Relaxed point defects in MgAl2GeN4 (I-42m)

Each is one defect in a periodic cell, named by the atoms that it adds and removes. Nearby atoms may have rearranged, and its site needn't be the most stable one. Unless it was free, the lattice is the bulk crystal's, which may come from another functional.

One interstitial B atom (Al20BGe10Mg10N40, charge +2, atomic moments summing to 0.7 μB), loosely relaxed in r2SCAN:
81
Lattice="-4.5015 0 8.7155 -9.0029 4.5015 0 -6.7522 -6.7522 -4.3577" pbc="T T T"
N -7.944 -5.56 -3.223
N -10.014 -3.452 -3.248
Al -11.227 -4.543 -2.242
Al -6.741 -4.536 -2.199
Al -13.493 -2.292 -2.223
Al -8.952 -2.304 -2.185
Al -11.255 -0.015 -2.164
N -12.296 -3.379 -1.254
N -10.192 -5.717 -1.172
N -14.706 -1.25 -1.186
N -10.121 -1.209 -1.234
N -12.29 1.202 -1.16
N -7.789 1.192 -1.16
N -7.755 -3.348 -1.12
N -5.668 -1.241 -1.124
Mg -13.486 -0.045 -0.162
Ge -11.228 -2.292 -0.143
Mg -9.019 -4.523 -0.017
Ge -15.755 -2.267 -0.014
Ge -6.73 -2.272 -0.009
Mg -8.979 -0.023 -0.015
Mg -4.47 0.001 -0.025
Ge -11.248 2.249 -0.009
Ge -6.736 2.244 -0.017
N -14.703 -3.309 1.141
N -10.206 -3.296 1.118
N -16.814 -1.216 1.141
N -3.287 -1.198 1.148
N -10.195 1.193 1.138
N -5.69 1.17 1.105
N -7.802 3.286 1.114
N -7.753 -1.253 1.153
N -5.578 -3.432 1.319
N -12.659 -0.849 1.483
Al -11.245 -4.499 2.159
Al -18.016 -2.268 2.175
Al -13.516 -2.335 2.188
Al -9.024 -2.251 2.161
Al -4.519 -2.085 2.199
Al -15.923 0.012 2.201
Al -11.178 0.018 2.186
Al -6.749 0.021 2.166
Al -2.228 0.001 2.171
B -13.567 0.061 2.236
Al -8.989 2.255 2.16
N -10.051 -5.552 3.194
N -12.439 -3.454 3.2
N -16.937 -3.446 3.194
N -8 -3.422 3.231
N -10.046 -1.045 3.196
N -5.58 -1.007 3.231
N -14.504 -0.875 3.181
N -12.631 1.001 3.174
N -7.957 1.05 3.187
N -10.059 3.43 3.203
Ge -13.487 -4.528 4.333
Mg -11.228 -2.263 4.334
Ge -8.984 0.003 4.348
Mg -11.269 2.249 4.349
Mg -6.736 2.245 4.326
Ge -9.026 -4.51 4.367
Mg -15.747 -2.25 4.351
Mg -6.764 -2.234 4.36
Ge -4.499 0.027 4.363
Ge -13.512 0.016 4.585
N -10.056 -3.458 5.517
N -12.396 -1.079 5.527
N -16.941 -1.049 5.49
N -7.955 -1.045 5.504
N -10.068 1.036 5.485
N -5.548 1.061 5.503
N -12.462 3.441 5.491
N -14.582 1.096 5.567
Al -8.983 -2.26 6.518
Al -6.745 0.004 6.523
Al -9.007 2.237 6.521
Al -11.216 -0.007 6.567
Al -13.497 2.282 6.576
N -7.798 1.2 7.542
N -5.71 -1.189 7.574
Mg -4.496 0 8.704

One interstitial Na atom (Al20Ge10Mg10N40Na, charge -1), loosely relaxed in r2SCAN:
81
Lattice="-4.5015 0 8.7155 -9.0029 4.5015 0 -6.7522 -6.7522 -4.3577" pbc="T T T"
Mg -15.703 -2.212 -4.327
N -7.976 -5.482 -3.231
N -10.068 -3.449 -3.222
Al -11.244 -4.513 -2.183
Al -6.778 -4.497 -2.219
Al -13.475 -2.29 -2.229
Al -9.004 -2.266 -2.187
Al -11.283 -0.021 -2.205
N -14.801 -1.316 -1.257
N -12.444 1.036 -1.347
N -10.193 -1.216 -1.17
N -5.707 -1.221 -1.171
N -7.799 1.179 -1.168
N -10.189 -5.686 -1.131
N -12.291 -3.3 -1.149
N -7.797 -3.31 -1.143
Mg -13.659 -0.171 -0.214
Mg -13.496 -4.486 -0.009
Mg -8.997 -4.494 0.015
Ge -15.786 -2.284 0.021
Ge -6.734 -2.256 -0.003
Ge -11.24 -2.24 -0.01
Mg -9.017 -0.006 -0.013
Mg -4.486 -0.045 -0.02
Ge -6.721 2.215 -0.025
Ge -10.65 2.846 0.439
Na -12.332 1.182 0.72
N -14.695 -3.308 1.15
N -5.671 -3.328 1.14
N -12.319 -1.181 1.126
N -5.679 1.168 1.143
N -7.718 3.264 1.124
N -10.194 -3.282 1.16
N -16.797 -1.191 1.162
N -7.786 -1.208 1.153
N -3.402 -1.165 1.249
N -10.157 1.093 1.232
Al -11.25 -4.494 2.173
Al -18.007 -2.265 2.166
Al -13.504 -2.252 2.161
Al -8.97 -2.266 2.19
Al -15.741 -0.006 2.187
Al -6.763 0.014 2.189
Al -2.211 -0.001 2.188
Al -9.003 2.295 2.179
Al -4.596 -2.182 2.299
Al -11.177 -0.096 2.272
N -10.042 -5.549 3.18
N -16.95 -3.48 3.167
N -7.924 -3.456 3.219
N -12.46 -3.444 3.179
N -14.551 -1.075 3.194
N -12.462 1.02 3.194
N -7.947 1.072 3.219
N -10.015 -1.113 3.262
N -5.62 -1.024 3.296
N -10.077 3.425 3.301
Ge -13.521 -4.486 4.331
Mg -15.755 -2.285 4.313
Ge -13.506 -0.037 4.349
Ge -8.994 -4.519 4.352
Mg -11.265 -2.287 4.358
Mg -6.779 -2.267 4.448
Ge -8.984 0.005 4.366
Ge -4.495 0.025 4.379
Mg -11.27 2.221 4.359
N -16.946 -1.12 5.434
N -10.094 -3.479 5.451
N -12.446 -1.082 5.492
N -7.977 -1.038 5.516
N -14.534 1.007 5.487
N -10.066 1.031 5.498
N -5.55 1.088 5.495
N -12.442 3.442 5.481
Al -9.002 -2.302 6.517
Al -11.254 -0.028 6.527
Al -6.751 0.004 6.501
Al -13.498 2.227 6.499
Al -9.004 2.228 6.512
N -5.645 -1.159 7.404
N -7.805 1.193 7.549

One interstitial Na atom (Al20Ge10Mg10N40Na, atomic moments summing to 0.5 μB), loosely relaxed in r2SCAN:
81
Lattice="-4.5015 0 8.7155 -9.0029 4.5015 0 -6.7522 -6.7522 -4.3577" pbc="T T T"
N -7.975 -5.539 -3.247
N -10.057 -3.452 -3.218
Al -11.246 -4.512 -2.191
Al -6.789 -4.524 -2.216
Al -13.498 -2.303 -2.226
Al -9.001 -2.266 -2.185
Al -11.219 0.023 -2.159
N -14.792 -1.31 -1.254
N -10.188 -5.705 -1.169
N -12.292 -3.303 -1.163
N -7.795 -3.316 -1.156
N -10.185 -1.214 -1.158
N -5.702 -1.208 -1.16
N -12.212 1.272 -1.141
Mg -13.627 -0.145 -0.275
Mg -13.509 -4.48 -0.029
Mg -8.998 -4.509 -0.01
Ge -15.797 -2.295 -0.01
Ge -11.236 -2.257 -0.011
Ge -6.74 -2.259 -0.009
Mg -8.986 -0.023 -0.011
Mg -4.509 -0.003 -0.015
Ge -6.742 2.233 -0.026
Ge -10.982 2.506 0.05
Mg -9.012 4.484 -0.001
Na -12.469 1.024 0.983
N -14.708 -3.306 1.137
N -5.685 -3.329 1.134
N -16.8 -1.201 1.141
N -12.313 -1.204 1.127
N -5.701 1.192 1.142
N -7.782 3.271 1.113
N -10.18 -3.293 1.152
N -7.78 -1.215 1.157
N -3.406 -1.201 1.189
N -10.189 1.082 1.186
Al -2.245 -0.037 2.133
Al -9.044 2.262 2.128
Al -11.237 -4.483 2.185
Al -13.508 -2.261 2.167
Al -8.955 -2.285 2.189
Al -18 -2.247 2.175
Al -15.741 -0.023 2.176
Al -6.775 0.028 2.184
Al -4.629 -2.142 2.31
Al -11.134 -0.144 2.301
N -10.043 -5.547 3.219
N -16.95 -3.45 3.197
N -7.915 -3.471 3.227
N -12.443 -3.439 3.206
N -14.554 -1.076 3.204
N -12.457 1.022 3.215
N -7.977 1.074 3.2
N -10.081 3.424 3.21
N -9.989 -1.147 3.295
N -5.63 -0.992 3.302
Ge -13.517 -4.493 4.335
Mg -11.25 2.235 4.339
Ge -8.983 -4.514 4.375
Mg -15.758 -2.254 4.364
Mg -11.236 -2.306 4.416
Mg -6.771 -2.255 4.427
Ge -13.501 -0.038 4.355
Ge -8.977 0.011 4.376
Ge -4.485 0.047 4.375
N -12.443 -1.078 5.502
N -16.939 -1.05 5.537
N -7.949 -1.023 5.523
N -14.526 1.031 5.488
N -10.06 1.045 5.501
N -5.535 1.121 5.483
N -12.414 3.466 5.464
N -10.018 -3.476 5.556
Al -11.25 -0.018 6.524
Al -6.735 0.054 6.478
Al -13.453 2.246 6.464
Al -9.009 2.251 6.524
Al -8.958 -2.236 6.563
N -5.611 -1.125 7.364
N -12.298 1.188 7.539
N -7.804 1.205 7.544

One interstitial Na atom (Al40Ge20Mg20N80Na, charge +1), relaxed in r2SCAN:
161
Lattice="9.0029 4.5015 -8.7155 4.5015 -9.0029 -8.7155 -4.5015 9.0029 -8.7155" pbc="T T T"
N 7.951 3.465 -22.927
Mg 6.759 2.273 -21.762
Mg 6.76 6.752 -21.784
N 7.957 1.049 -20.638
N 5.55 3.457 -20.631
N 7.955 5.555 -20.631
N 5.557 7.956 -20.642
Al 6.753 0 -19.61
Al 9.006 2.249 -19.607
Al 4.504 2.25 -19.608
Al 6.76 4.498 -19.607
Al 4.521 6.724 -19.635
N 7.799 -1.201 -18.582
N 5.706 1.201 -18.582
N 10.201 1.19 -18.582
N 3.306 3.302 -18.581
N 7.807 3.297 -18.579
N 5.709 5.696 -18.58
N 5.721 10.226 -18.603
Ge 11.252 -2.256 -17.431
Ge 6.746 -2.245 -17.43
Mg 0.016 0.027 -17.426
Mg 4.504 0.007 -17.43
Mg 9.001 -0.007 -17.43
Ge 6.759 2.246 -17.43
Ge 2.254 2.256 -17.431
Mg 4.525 4.478 -17.436
Ge 2.25 6.604 -17.431
Ge 6.765 6.739 -17.432
Mg 4.656 9.005 -17.433
N 7.794 -3.294 -16.277
N 12.304 -3.298 -16.277
N 1.201 -1.189 -16.284
N 5.698 -1.196 -16.279
N 10.203 -1.206 -16.282
N 3.302 1.206 -16.282
N 7.807 1.196 -16.279
N 1.2 3.298 -16.277
N 5.712 3.294 -16.276
N 3.322 5.656 -16.263
N 7.81 5.697 -16.284
N 5.721 7.784 -16.262
N 3.311 10.252 -16.236
Al 9.003 -2.252 -15.253
Al 4.498 -2.25 -15.255
Al 2.25 0.01 -15.255
Al 6.753 0 -15.251
Al 11.256 -0.01 -15.256
Al 9.008 2.25 -15.255
Al 4.503 2.252 -15.252
Al 6.759 4.501 -15.255
Al 11.258 -4.475 -15.229
Al 0 2.25 -15.247
Al 2.247 4.474 -15.23
Al 4.51 6.741 -15.242
Al 4.521 11.283 -15.225
Al 2.252 9.004 -15.07
N 5.542 -3.457 -14.232
N 10.051 -3.441 -14.211
N 3.439 -1.052 -14.233
N 7.955 -1.05 -14.223
N 5.55 1.05 -14.223
N 1.051 1.053 -14.22
N 10.067 1.052 -14.233
N -1.05 3.448 -14.221
N 3.454 3.441 -14.211
N 7.963 3.457 -14.233
N 1.053 5.538 -14.211
N 5.557 5.548 -14.223
N 3.47 7.93 -14.181
N 1.032 10.076 -14.18
N 5.557 10.052 -14.218
Ge 4.501 -4.508 -13.078
Ge 9.005 -4.505 -13.075
Mg 2.254 -2.251 -13.069
Mg 6.755 -2.274 -13.101
Ge 0.002 0.009 -13.066
Ge 4.479 0.004 -13.097
Ge 9.027 -0.004 -13.098
Mg 2.244 2.251 -13.069
Mg 6.75 2.274 -13.101
Ge -0.001 4.492 -13.066
Ge 4.501 4.505 -13.076
Mg 6.755 6.754 -13.079
Mg 2.245 6.73 -13.048
Ge -0.022 9.001 -13.049
Ge 4.525 9.005 -13.049
N 5.533 -1.073 -11.966
N 7.973 1.072 -11.968
N 5.55 -5.56 -11.935
N 3.449 -3.461 -11.928
N 7.949 -3.461 -11.933
N 1.047 -1.053 -11.926
N 3.447 1.048 -11.926
N 1.048 3.449 -11.915
N 5.557 3.461 -11.933
N 3.454 5.546 -11.916
N -1.046 5.555 -11.927
N 7.955 5.561 -11.935
N 5.562 7.946 -11.915
N 1.047 7.954 -11.923
N -1.06 10.06 -11.915
Al 6.754 -0.001 -11.077
Al 4.502 -6.752 -10.9
Al 2.256 -4.509 -10.89
Al 6.757 -4.528 -10.916
Al 4.494 -2.265 -10.908
Al 2.239 -0.001 -10.906
Al 0 2.251 -10.889
Al 4.483 2.279 -10.92
Al 9.012 2.264 -10.909
Al -2.238 4.504 -10.906
Al 2.244 4.505 -10.891
Al 6.749 4.529 -10.917
Al -0.002 6.754 -10.892
Al 4.5 6.752 -10.892
Al -2.255 9.011 -10.89
N 5.704 -7.792 -9.866
N 3.299 -5.712 -9.866
N 5.682 -3.348 -9.884
N 3.284 -1.223 -9.888
N 7.813 -1.249 -9.909
N 1.203 1.198 -9.862
N 5.693 1.249 -9.909
N -1.203 3.304 -9.862
N 3.295 3.307 -9.864
N 7.823 3.347 -9.885
N 1.196 5.706 -9.864
N 5.699 5.701 -9.866
N -1.197 7.813 -9.866
Mg 4.485 -4.529 -8.71
Ge 2.243 -2.269 -8.715
Mg 0.005 -0.006 -8.715
Mg 4.347 -0.002 -8.716
Na 6.753 0 -8.715
Ge 2.239 2.264 -8.717
Ge 6.753 2.399 -8.716
Mg -0.004 4.508 -8.716
Mg 4.479 4.525 -8.72
Ge -2.242 6.771 -8.715
N 3.301 -3.312 -7.569
N 1.208 -1.203 -7.569
N 1.193 3.306 -7.569
N -1.207 5.705 -7.569
N 5.692 -1.25 -7.522
N 3.283 1.219 -7.546
N 5.682 3.347 -7.547
Al 4.483 -2.28 -6.51
Al 2.239 0 -6.525
Al 0 2.251 -6.539
Al 4.493 2.261 -6.526
Al -2.238 4.502 -6.525
Al 2.245 4.502 -6.54
N 3.447 -1.048 -5.502
N 1.049 1.054 -5.509
N -1.048 3.448 -5.51
N 3.448 3.456 -5.508
Mg 2.248 -2.25 -4.354
Ge 0.001 0.007 -4.363
Mg 2.249 2.25 -4.364
N 1.053 -1.04 -3.212

One interstitial S atom (Al20Ge10Mg10N40S, charge -2), loosely relaxed in r2SCAN:
81
Lattice="-4.5015 0 8.7155 -9.0029 4.5015 0 -6.7522 -6.7522 -4.3577" pbc="T T T"
N -10.025 -3.586 -3.268
N -7.919 -5.634 -3.189
Al -8.861 -2.407 -2.325
Al -11.242 -4.518 -2.171
Al -6.699 -4.545 -2.204
Al -11.229 0.018 -2.174
Al -13.439 -2.208 -2.135
N -3.449 -2.993 -1.353
N -10.027 -1.484 -1.397
N -7.723 -3.384 -1.168
N -5.799 -1.144 -1.18
N -7.811 1.225 -1.154
N -10.192 -5.702 -1.129
N -12.289 -3.321 -1.148
N -14.667 -1.201 -1.115
Mg -8.984 -4.49 -0.001
Ge -11.226 -2.26 0.017
Ge -6.759 -2.255 -0.021
Mg -13.512 0.016 0.038
S -11.255 -0.031 -0.015
Mg -8.986 0.003 -0.009
Mg -4.544 -0.044 -0.011
Ge -11.267 2.299 -0.006
Ge -6.755 2.255 0.021
Mg -8.974 4.468 -0.007
Mg -13.47 -4.453 0.062
Ge -15.733 -2.208 0.072
N -7.786 -1.192 1.148
N -5.701 1.189 1.149
N -14.776 -3.362 1.195
N -10.166 -3.329 1.185
N -5.72 -3.289 1.167
N -16.8 -1.168 1.194
N -3.334 -1.163 1.18
N -7.714 3.382 1.164
N -10.079 1.518 1.344
N -12.439 -1.489 1.423
Al -11.244 -4.526 2.186
Al -17.988 -2.254 2.192
Al -8.989 -2.229 2.169
Al -4.513 -2.241 2.181
Al -15.758 0.012 2.223
Al -11.268 0.028 2.152
Al -6.752 0.018 2.195
Al -2.236 -0.022 2.213
Al -13.636 -2.395 2.327
Al -8.884 2.418 2.277
N -10.035 -5.566 3.212
N -12.492 -3.597 3.249
N -16.951 -3.458 3.234
N -7.949 -3.424 3.225
N -10.02 -0.997 3.155
N -5.562 -1.046 3.227
N -12.488 1.054 3.201
N -7.883 1.128 3.232
N -14.637 -1.08 3.287
N -10.026 3.535 3.299
Mg -11.271 -2.251 4.171
Ge -13.514 -0.021 4.345
Ge -9.011 0.082 4.29
Mg -11.258 2.264 4.306
Ge -13.508 -4.661 4.351
Ge -9.005 -4.484 4.355
Mg -6.769 -2.243 4.398
Ge -4.497 0 4.365
Mg -15.767 -2.278 4.469
N -10.125 -3.428 5.416
N -12.395 -1.089 5.398
N -7.996 -0.973 5.41
N -16.963 -1.006 5.52
N -5.543 1.043 5.511
N -14.525 1.058 5.499
N -10.104 1.062 5.474
N -12.435 3.454 5.505
Al -9.142 -2.116 6.4
Al -11.316 0.015 6.487
Al -6.777 -0.027 6.496
Al -9.058 2.202 6.55
Al -13.509 2.263 6.535
N -5.688 -1.165 7.532
N -7.848 1.115 7.537

One interstitial S atom (Al20Ge10Mg10N40S), loosely relaxed in r2SCAN:
81
Lattice="-4.5015 0 8.7155 -9.0029 4.5015 0 -6.7522 -6.7522 -4.3577" pbc="T T T"
Mg -6.781 -6.735 -4.284
N -7.954 -5.512 -3.174
N -10.078 -3.442 -3.236
Al -6.739 -4.308 -2.36
Al -13.387 -2.247 -2.319
Al -11.245 -4.507 -2.181
Al -9.05 -2.199 -2.226
Al -11.272 0.021 -2.231
N -14.322 -0.845 -1.602
N -12.314 -3.301 -1.17
N -7.815 -3.167 -1.221
N -10.247 -1.178 -1.18
N -5.686 -1.165 -1.173
N -7.841 1.169 -1.152
N -12.262 1.281 -1.202
N -10.186 -5.69 -1.128
S -15.386 -0.95 -0.344
Mg -8.915 -4.515 -0.022
Ge -11.251 -2.258 -0.026
Ge -6.752 -2.188 -0.022
Mg -9.041 -0.014 -0.014
Mg -4.504 -0.036 0.049
Mg -13.362 0.147 0.033
Ge -6.797 2.186 0.037
Ge -11.234 2.294 -0.013
Ge -16.125 -2.7 0.386
N -10.19 -3.306 1.122
N -12.308 -1.218 1.126
N -7.813 -1.161 1.137
N -10.214 1.205 1.119
N -5.681 -3.177 1.153
N -3.264 -1.178 1.168
N -5.705 1.178 1.174
N -7.82 3.287 1.175
N -14.736 -3.493 1.296
N -16.996 -1.309 1.397
Al -13.531 -2.263 2.143
Al -9.001 -2.232 2.144
Al -15.737 -0.006 2.117
Al -11.26 0.011 2.147
Al -11.255 -4.488 2.178
Al -4.492 -2.192 2.189
Al -6.76 -0.002 2.195
Al -2.235 0.019 2.219
Al -9.022 2.22 2.189
Al -18.165 -2.319 2.337
N -7.935 -3.431 3.133
N -14.553 -1.053 3.144
N -12.479 -3.448 3.191
N -10.048 -1.01 3.156
N -5.54 -1.017 3.225
N -12.492 1.032 3.157
N -7.959 1.056 3.21
N -10.166 3.299 3.245
N -10.138 -5.534 3.286
N -17.01 -3.537 3.251
Mg -15.744 -2.271 4.247
Ge -8.987 -4.456 4.298
Mg -11.286 -2.174 4.258
Mg -6.757 -2.238 4.32
Ge -13.545 0.001 4.307
Ge -9.008 0.005 4.344
Mg -6.761 2.247 4.346
Ge -13.513 -4.503 4.358
Ge -4.497 0.02 4.379
Mg -11.377 2.14 4.391
N -10.023 -3.289 5.351
N -16.873 -1.028 5.358
N -12.486 -1.028 5.453
N -7.923 -1.011 5.478
N -10.083 1.02 5.512
N -14.568 1.061 5.467
N -5.549 1.075 5.508
N -12.497 3.42 5.529
Al -8.989 -2.195 6.489
Al -11.29 -0.024 6.527
Al -6.731 0.009 6.537
Al -13.542 2.229 6.542
Al -9.04 2.096 6.659
N -5.672 -1.17 7.573
N -7.792 1.123 7.636

One interstitial S atom (Al20Ge10Mg10N40S, charge +2), loosely relaxed in r2SCAN:
81
Lattice="-4.5015 0 8.7155 -9.0029 4.5015 0 -6.7522 -6.7522 -4.3577" pbc="T T T"
N -7.921 -5.521 -3.21
N -10.024 -3.47 -3.188
N -12.457 -1.052 -3.111
Al -11.127 0.033 -2.274
Al -11.23 -4.527 -2.191
Al -6.728 -4.493 -2.164
Al -13.526 -2.367 -2.233
Al -8.97 -2.268 -2.196
N -12.187 1.246 -1.274
N -12.279 -3.327 -1.163
N -14.705 -1.26 -1.192
N -10.167 -1.204 -1.178
N -10.171 -5.685 -1.142
N -7.764 -3.285 -1.123
N -5.681 -1.18 -1.147
Mg -13.021 -0.42 -0.588
Mg -4.484 0.062 -0.051
Mg -13.488 -4.493 0.023
Mg -8.942 -4.52 -0.002
Ge -11.123 -2.369 -0.034
Ge -15.736 -2.247 0.011
Ge -6.805 -2.139 -0.023
Mg -9 0.03 -0.026
Ge -6.753 2.226 -0.029
Ge -11.247 2.272 -0.024
N -14.696 -3.296 1.145
N -12.156 -1.344 1.13
N -3.276 -1.116 1.12
N -10.204 1.219 1.134
N -5.696 1.199 1.135
N -7.818 3.259 1.107
N -10.108 -3.353 1.165
N -16.779 -1.195 1.166
N -7.832 -1.146 1.172
S -13.6 0.472 1.38
N -5.92 -2.992 1.484
Al -11.112 -0.096 2.072
Al -11.213 -4.484 2.223
Al -13.495 -2.287 2.182
Al -8.973 -2.259 2.213
Al -17.991 -2.248 2.197
Al -4.539 -1.86 2.219
Al -6.787 0.082 2.193
Al -2.208 0.057 2.172
Al -9.013 2.267 2.172
Al -15.864 -0.048 2.319
N -12.704 0.898 2.853
N -10.025 -5.557 3.244
N -16.956 -3.458 3.211
N -12.423 -3.433 3.227
N -10.025 -1.043 3.228
N -7.971 1.104 3.22
N -10.055 3.471 3.198
N -7.981 -3.447 3.311
N -14.627 -1.145 3.298
N -5.592 -0.883 3.307
Mg -11.222 2.303 4.348
Mg -11.252 -6.744 4.358
Ge -13.48 -4.488 4.353
Ge -9.021 -4.51 4.43
Mg -15.797 -2.323 4.44
Mg -11.215 -2.257 4.363
Mg -6.75 -2.198 4.37
Ge -13.564 -0.105 4.371
Ge -8.985 0.032 4.363
Ge -4.477 0.103 4.421
N -14.479 1.092 5.434
N -12.42 -1.051 5.481
N -7.947 -1 5.515
N -10.078 1.072 5.477
N -12.434 3.466 5.483
N -10.046 -3.438 5.552
N -5.525 1.11 5.56
Al -8.975 -2.228 6.525
Al -11.245 0.017 6.516
Al -6.734 0.032 6.543
Al -13.479 2.283 6.528
Al -8.998 2.271 6.529
N -12.304 1.195 7.535
N -7.786 1.238 7.548
N -5.683 -1.181 7.556

One interstitial S atom (Al20Ge10Mg10N40S, charge +4), loosely relaxed in r2SCAN:
81
Lattice="-4.5015 0 8.7155 -9.0029 4.5015 0 -6.7522 -6.7522 -4.3577" pbc="T T T"
N -7.997 -5.553 -3.247
N -10.06 -3.446 -3.172
N -12.482 -1.01 -3.053
Al -11.247 -4.516 -2.165
Al -6.881 -4.546 -2.198
Al -13.559 -2.381 -2.192
Al -8.998 -2.263 -2.18
Al -11.094 0.057 -2.221
Mg -13.485 0.011 -1.313
N -12.133 1.351 -1.301
N -14.828 -1.312 -1.228
N -7.786 1.185 -1.164
N -10.195 -5.688 -1.13
N -12.32 -3.303 -1.125
N -7.807 -3.311 -1.121
N -10.166 -1.166 -1.132
N -5.663 -1.18 -1.147
Ge -11.225 -2.26 -0.085
Ge -6.743 -2.225 -0.085
Mg -13.511 -4.504 0.036
Mg -9.035 -4.485 0.04
Ge -15.801 -2.271 0.015
Mg -8.918 -0.008 0.009
Mg -4.482 0.059 -0.012
Ge -6.748 2.231 -0.015
Ge -11.188 2.295 -0.008
N -14.738 -3.308 1.146
N -3.279 -1.161 1.129
N -10.146 1.194 1.133
N -7.814 3.27 1.105
N -10.252 -3.202 1.177
N -7.699 -1.27 1.177
N -16.834 -1.199 1.157
N -5.693 1.209 1.155
N -5.605 -3.446 1.284
N -12.449 -1.115 1.275
S -13.046 0.447 1.279
Al -11.264 -4.459 2.219
Al -8.944 -2.278 2.209
Al -18.02 -2.245 2.204
Al -4.49 -1.948 2.246
Al -10.945 -0.018 2.246
Al -6.738 0.047 2.194
Al -2.242 0.032 2.189
Al -8.987 2.281 2.175
Al -13.618 -2.349 2.276
Al -15.841 -0.11 2.281
N -12.568 0.904 2.946
N -10.041 -5.507 3.235
N -16.97 -3.44 3.221
N -7.951 1.08 3.191
N -10.086 3.433 3.197
N -7.931 -3.462 3.265
N -12.454 -3.424 3.252
N -14.625 -1.122 3.277
N -9.96 -1.104 3.283
N -5.575 -0.97 3.277
Mg -11.24 -6.725 4.364
Ge -13.543 -4.489 4.359
Ge -9.001 -4.5 4.407
Mg -11.211 -2.292 4.414
Mg -6.732 -2.222 4.388
Ge -13.548 -0.112 4.379
Ge -8.939 0.052 4.38
Ge -4.484 0.07 4.416
Mg -11.229 2.3 4.387
Mg -15.832 -2.289 4.459
N -14.456 1.079 5.439
N -12.428 -1.07 5.5
N -7.884 -0.965 5.492
N -10.078 1.05 5.477
N -5.525 1.106 5.543
N -12.445 3.461 5.497
N -10.005 -3.475 5.66
Al -8.927 -2.094 6.491
Al -11.252 0.015 6.523
Al -13.463 2.276 6.547
Al -9.033 2.259 6.542
Al -6.705 0.049 6.564
N -7.811 1.232 7.547
N -5.648 -1.165 7.569

One interstitial S atom (Al20Ge10Mg10N40S, charge -1, atomic moments summing to 0.6 μB), loosely relaxed in r2SCAN:
81
Lattice="-4.5015 0 8.7155 -9.0029 4.5015 0 -6.7522 -6.7522 -4.3577" pbc="T T T"
Mg -15.78 -2.24 -4.276
N -7.965 -5.505 -3.193
N -10.074 -3.437 -3.241
Al -6.747 -4.343 -2.325
Al -13.391 -2.265 -2.32
Al -11.235 -4.512 -2.188
Al -9.047 -2.203 -2.228
Al -11.275 0.016 -2.228
N -14.365 -0.916 -1.586
N -12.297 -3.307 -1.18
N -7.819 -3.17 -1.217
N -10.243 -1.182 -1.186
N -5.691 -1.173 -1.169
N -7.829 1.168 -1.158
N -12.279 1.261 -1.198
N -10.179 -5.694 -1.136
S -15.441 -1.021 -0.308
Mg -8.915 -4.51 -0.016
Ge -11.255 -2.252 -0.025
Ge -6.753 -2.198 -0.018
Mg -9.033 -0.021 -0.028
Mg -4.507 -0.025 0.024
Mg -13.414 0.113 0.018
Ge -6.78 2.185 0.03
Ge -11.246 2.283 -0.015
Ge -16.233 -2.794 0.458
N -10.193 -3.297 1.123
N -12.306 -1.203 1.121
N -7.814 -1.166 1.135
N -3.29 -1.18 1.14
N -10.213 1.182 1.092
N -5.684 -3.181 1.161
N -5.697 1.168 1.172
N -7.804 3.27 1.156
N -14.662 -3.476 1.29
N -17.011 -1.169 1.444
Al -13.522 -2.257 2.138
Al -15.746 0.025 2.145
Al -11.26 0.018 2.145
Al -11.252 -4.487 2.182
Al -9.002 -2.231 2.152
Al -4.487 -2.192 2.187
Al -6.756 -0.006 2.191
Al -2.231 0.008 2.19
Al -9.021 2.216 2.159
Al -18.126 -2.307 2.304
N -10.155 3.301 3.122
N -12.459 -3.435 3.202
N -7.938 -3.392 3.182
N -14.54 -1.035 3.153
N -10.053 -1.012 3.159
N -5.54 -1.019 3.224
N -7.956 1.05 3.2
N -12.473 1.052 3.174
N -10.139 -5.54 3.291
N -16.997 -3.526 3.273
Mg -15.738 -2.257 4.246
Ge -13.512 -4.494 4.342
Ge -8.995 -4.457 4.308
Mg -11.276 -2.18 4.279
Mg -6.745 -2.226 4.344
Ge -13.53 0.013 4.314
Ge -9.003 0 4.342
Mg -6.762 2.26 4.338
Ge -4.497 0.024 4.376
Mg -11.326 2.19 4.391
N -10.033 -3.307 5.382
N -16.878 -1.03 5.367
N -12.483 -1.028 5.459
N -7.921 -1.014 5.49
N -10.076 0.988 5.509
N -14.562 1.061 5.481
N -5.549 1.08 5.504
N -12.518 3.431 5.532
Al -8.993 -2.202 6.495
Al -11.283 -0.026 6.523
Al -6.733 0.02 6.539
Al -13.538 2.237 6.547
Al -9.037 2.141 6.612
N -5.682 -1.173 7.577
N -7.801 1.141 7.62
